Relaxed structures from a DFT study of (3-aminopropyl)triethoxysilane adsorbed on W(110), with half a layer of O in threefold hollows (2×1)

They can include metastable forms and reference structures, such as a clean host or a free molecule. Learned potentials proposed many of the starting structures, and made any amorphous part.

A slab (C9H23NO15SiW96), relaxed in vdW-DF2 with the first 48 atoms held:
145
Lattice="14.1464 0 0 -4.095 12.6354 0 0 0 32.8512" pbc="T T F"
W 4.839 0.527 5.133
W 11.913 0.527 5.133
W 0.373 1.579 5.133
W 7.446 1.579 5.133
W 2.978 2.632 5.133
W 10.051 2.632 5.133
W 5.584 3.686 5.133
W 12.657 3.686 5.133
W 1.117 4.738 5.133
W 8.19 4.738 5.133
W 3.722 5.791 5.133
W 10.796 5.791 5.133
W -0.744 6.844 5.133
W 6.329 6.844 5.133
W 1.861 7.897 5.133
W 8.934 7.897 5.133
W -2.606 8.95 5.133
W 4.467 8.95 5.133
W 0 10.003 5.133
W 7.073 10.003 5.133
W 2.605 11.056 5.133
W 9.679 11.056 5.133
W -1.861 12.109 5.133
W 5.212 12.109 5.133
W 0 0 7.427
W 7.073 0 7.427
W 2.606 1.053 7.427
W 9.679 1.053 7.427
W 5.212 2.106 7.427
W 12.285 2.106 7.427
W 0.744 3.159 7.427
W 7.818 3.159 7.427
W 3.351 4.212 7.427
W 10.424 4.212 7.427
W -1.117 5.264 7.427
W 5.956 5.264 7.427
W 1.489 6.318 7.427
W 8.562 6.318 7.427
W 4.095 7.371 7.427
W 11.168 7.371 7.427
W -0.373 8.423 7.427
W 6.701 8.423 7.427
W 2.234 9.476 7.427
W 9.307 9.476 7.427
W -2.234 10.53 7.427
W 4.839 10.53 7.427
W 0.373 11.582 7.427
W 7.446 11.582 7.427
W 4.843 0.53 9.722
W 11.894 0.527 9.706
W 2.958 2.634 9.706
W 10.031 2.641 9.704
W 5.574 3.695 9.749
W 1.098 4.738 9.712
W 8.169 4.755 9.697
W -0.765 6.849 9.713
W 6.308 6.85 9.709
W 1.848 7.897 9.749
W -2.627 8.953 9.713
W 4.447 8.952 9.704
W -0.01 10.007 9.75
W 2.591 11.068 9.724
W 9.66 11.062 9.711
W 0.36 1.584 9.756
W 7.438 1.59 9.762
W 12.646 3.691 9.751
W 3.711 5.794 9.755
W 10.784 5.799 9.751
W 8.92 7.908 9.753
W 7.058 10.01 9.753
W -1.873 12.116 9.751
W 5.183 12.126 9.76
W 5.079 2.149 11.948
W 14.007 0.042 11.979
W 2.649 1.034 12.015
W 9.717 1.036 12.009
W 12.141 2.144 11.965
W 0.788 3.136 12.025
W 7.866 3.142 12.002
W 3.22 4.243 11.977
W 10.29 4.267 11.957
W -1.072 5.242 12.024
W 6.002 5.246 12.019
W 1.351 6.353 11.974
W 8.429 6.362 11.966
W 4.142 7.343 12.021
W 11.21 7.353 12.023
W -0.513 8.46 11.977
W 6.562 8.464 11.974
W 2.267 9.434 12.005
W 9.344 9.459 12.024
W -2.381 10.566 11.971
W 4.697 10.554 11.955
W 0.387 11.536 11.994
W 7.481 11.563 12.019
W 2.821 12.597 12.159
O 0.938 1.364 13.184
O 8.104 1.49 13.22
O -0.924 3.465 13.181
O 6.163 3.479 13.172
O 4.285 5.572 13.181
O 11.369 5.582 13.182
O 2.435 7.672 13.181
O 9.499 7.688 13.182
O 0.59 9.794 13.197
O 7.633 9.789 13.188
O -1.284 11.896 13.179
O 5.781 11.894 13.18
N 2.601 12.223 14.481
H 2.261 11.281 14.682
H 5.939 1.542 14.825
H 3.567 12.23 14.834
H 4.827 0.226 15.221
H 10.588 1.515 15.187
H 4.488 9.329 15.177
C 5.862 0.564 15.298
H 11.423 3.904 15.381
H 6.573 10.739 15.406
H 12.152 1.607 16.006
H 5.766 8.451 16.028
C 11.098 1.883 16.086
H 7.864 2.047 16.084
C 5.089 9.308 16.091
C 10.942 3.397 16.221
H 9.887 3.684 16.24
C 5.889 10.598 16.244
O 4.966 11.742 16.261
C 6.286 0.695 16.773
H 4.419 9.162 16.941
C 7.654 1.431 16.967
H 11.411 3.742 17.145
H 6.465 10.585 17.173
Si 9.152 0.357 17.349
O 10.575 1.198 17.266
H 5.495 1.271 17.262
H 2.192 12.345 17.252
H 7.569 2.137 17.801
O 5.001 12.348 18.869
H 10.851 0.373 19.791
H 9.234 2.278 19.961
C 9.808 0.181 20.052
C 9.161 1.433 20.649
H 5.678 11.989 20.763
H 8.108 1.252 20.874
H 9.671 1.709 21.577
